Relaxed structures: PdN2

In PdN2, one N atom in 32 was replaced by O, S or As. All runs used one cell of 48 atoms, in which the atoms and the lattice relaxed.

O substituting for N in PdN2 (Pa-3), 1 in 32, relaxed in r2SCAN:
{"group": "R3", "cell": {"a": 14.163, "c": 8.682}, "sites": [["N", "3a", 0, 0, 0.4156], ["N", "9b", 0.0236, 0.2967, 0.4758], ["N", "9b", 0.0241, 0.7971, 0.4772], ["N", "9b", 0.0367, 0.8933, 0.1416], ["N", "9b", 0.0599, 0.6902, 0.1899], ["N", "9b", 0.06, 0.1903, 0.1893], ["N", "9b", 0.1301, 0.4411, 0.1904], ["N", "9b", 0.1433, 0.0364, 0.8558], ["N", "9b", 0.1672, 0.8328, 0.7644], ["N", "9b", 0.1674, 0.8326, 0.906], ["N", "9b", 0.1902, 0.1304, 0.8097], ["O", "3a", 0, 0, 0.5671], ["Pd", "3a", 0, 0, 0.9991], ["Pd", "9b", 0.0002, 0.7499, 0.0008], ["Pd", "9b", 0.0002, 0.2505, 0.0007], ["Pd", "9b", 0.0855, 0.1711, 0.6696], ["Pd", "9b", 0.1638, 0.0819, 0.3349], ["Pd", "9b", 0.1667, 0.8332, 0.3333]]}

O substituting for N in PdN2 (Pa-3), 1 in 32, relaxed in PBEsol:
{"group": "R3", "cell": {"a": 13.813, "c": 8.448}, "sites": [["N", "3a", 0, 0, 0.4135], ["N", "9b", 0.0253, 0.3002, 0.4744], ["N", "9b", 0.0257, 0.8, 0.4755], ["N", "9b", 0.0334, 0.8919, 0.1409], ["N", "9b", 0.0583, 0.6919, 0.1916], ["N", "9b", 0.0584, 0.1919, 0.1916], ["N", "9b", 0.1331, 0.442, 0.1919], ["N", "9b", 0.1417, 0.0334, 0.8576], ["N", "9b", 0.1668, 0.3336, 0.9103], ["N", "9b", 0.167, 0.3339, 0.7592], ["N", "9b", 0.1921, 0.1337, 0.8081], ["O", "3a", 0, 0, 0.5731], ["Pd", "3a", 0, 0, 0.9993], ["Pd", "9b", 0, 0.2502, 0.0005], ["Pd", "9b", 0, 0.7499, 0.0006], ["Pd", "9b", 0.0853, 0.1706, 0.669], ["Pd", "9b", 0.1655, 0.0828, 0.3338], ["Pd", "9b", 0.1667, 0.3334, 0.3333]]}

S substituting for N in PdN2 (Pa-3), 1 in 32, relaxed in r2SCAN:
{"group": "R3", "cell": {"a": 14.267, "c": 8.793}, "sites": [["N", "3a", 0, 0, 0.3998], ["N", "9b", 0.0229, 0.2974, 0.477], ["N", "9b", 0.024, 0.7957, 0.4762], ["N", "9b", 0.0379, 0.8929, 0.1402], ["N", "9b", 0.0599, 0.6898, 0.1896], ["N", "9b", 0.0613, 0.1913, 0.1879], ["N", "9b", 0.1284, 0.4376, 0.1894], ["N", "9b", 0.1459, 0.0386, 0.8618], ["N", "9b", 0.1679, 0.8317, 0.7651], ["N", "9b", 0.1686, 0.8308, 0.9045], ["N", "9b", 0.1929, 0.1308, 0.8147], ["Pd", "3a", 0, 0, 0.0001], ["Pd", "9b", 0.0007, 0.2508, 0.0001], ["Pd", "9b", 0.001, 0.7497, 0.0001], ["Pd", "9b", 0.0861, 0.1736, 0.6718], ["Pd", "9b", 0.1667, 0.3335, 0.3333], ["Pd", "9b", 0.167, 0.0836, 0.3279], ["S", "3a", 0, 0, 0.5805]]}

S substituting for N in PdN2 (Pa-3), 1 in 32, relaxed in PBEsol:
{"group": "R3", "cell": {"a": 13.959, "c": 8.563}, "sites": [["N", "3a", 0, 0, 0.396], ["N", "9b", 0.0244, 0.3, 0.4753], ["N", "9b", 0.0249, 0.7979, 0.4751], ["N", "9b", 0.0353, 0.8918, 0.1395], ["N", "9b", 0.0584, 0.6911, 0.1915], ["N", "9b", 0.0596, 0.1922, 0.1898], ["N", "9b", 0.1309, 0.4394, 0.1906], ["N", "9b", 0.1441, 0.0357, 0.8618], ["N", "9b", 0.1683, 0.3367, 0.9092], ["N", "9b", 0.1685, 0.3371, 0.7607], ["N", "9b", 0.1935, 0.1332, 0.8122], ["Pd", "3a", 0, 0, 0.9999], ["Pd", "9b", 0.0005, 0.2503, 0.0003], ["Pd", "9b", 0.0009, 0.7501, 0.0005], ["Pd", "9b", 0.0868, 0.1744, 0.6719], ["Pd", "9b", 0.1667, 0.3335, 0.3335], ["Pd", "9b", 0.1678, 0.084, 0.3286], ["S", "3a", 0, 0, 0.5831]]}

As substituting for N in PdN2 (Pa-3), 1 in 32, relaxed in r2SCAN:
{"group": "R3", "cell": {"a": 14.357, "c": 8.81}, "sites": [["As", "3a", 0, 0, 0.5818], ["N", "3a", 0, 0, 0.3844], ["N", "9b", 0.0227, 0.2975, 0.4779], ["N", "9b", 0.0253, 0.7958, 0.4775], ["N", "9b", 0.0389, 0.8924, 0.1384], ["N", "9b", 0.0602, 0.6893, 0.1905], ["N", "9b", 0.0624, 0.1921, 0.1876], ["N", "9b", 0.1272, 0.4368, 0.1915], ["N", "9b", 0.1462, 0.0394, 0.8625], ["N", "9b", 0.1697, 0.3397, 0.767], ["N", "9b", 0.1705, 0.8294, 0.9052], ["N", "9b", 0.1928, 0.1309, 0.8158], ["Pd", "3a", 0, 0, 0.9986], ["Pd", "9b", 0.0017, 0.2507, 0.9997], ["Pd", "9b", 0.0021, 0.7499, 0.9998], ["Pd", "9b", 0.0877, 0.1779, 0.6722], ["Pd", "9b", 0.1662, 0.0833, 0.326], ["Pd", "9b", 0.1669, 0.3339, 0.3337]]}

As substituting for N in PdN2 (Pa-3), 1 in 32, relaxed in PBEsol:
{"group": "R3", "cell": {"a": 14.031, "c": 8.564}, "sites": [["As", "3a", 0, 0, 0.5858], ["N", "3a", 0, 0, 0.3808], ["N", "9b", 0.0242, 0.2998, 0.4753], ["N", "9b", 0.0257, 0.798, 0.4762], ["N", "9b", 0.036, 0.8917, 0.1381], ["N", "9b", 0.0587, 0.6908, 0.192], ["N", "9b", 0.0604, 0.1927, 0.1893], ["N", "9b", 0.1302, 0.4394, 0.1913], ["N", "9b", 0.1444, 0.0361, 0.8618], ["N", "9b", 0.1696, 0.8304, 0.9101], ["N", "9b", 0.1705, 0.8295, 0.7624], ["N", "9b", 0.1935, 0.1332, 0.8126], ["Pd", "3a", 0, 0, 0.9987], ["Pd", "9b", 0.0012, 0.2501, 0.0004], ["Pd", "9b", 0.0017, 0.7507, 0.0007], ["Pd", "9b", 0.0887, 0.1791, 0.6731], ["Pd", "9b", 0.1668, 0.3339, 0.3338], ["Pd", "9b", 0.1671, 0.0837, 0.3276]]}
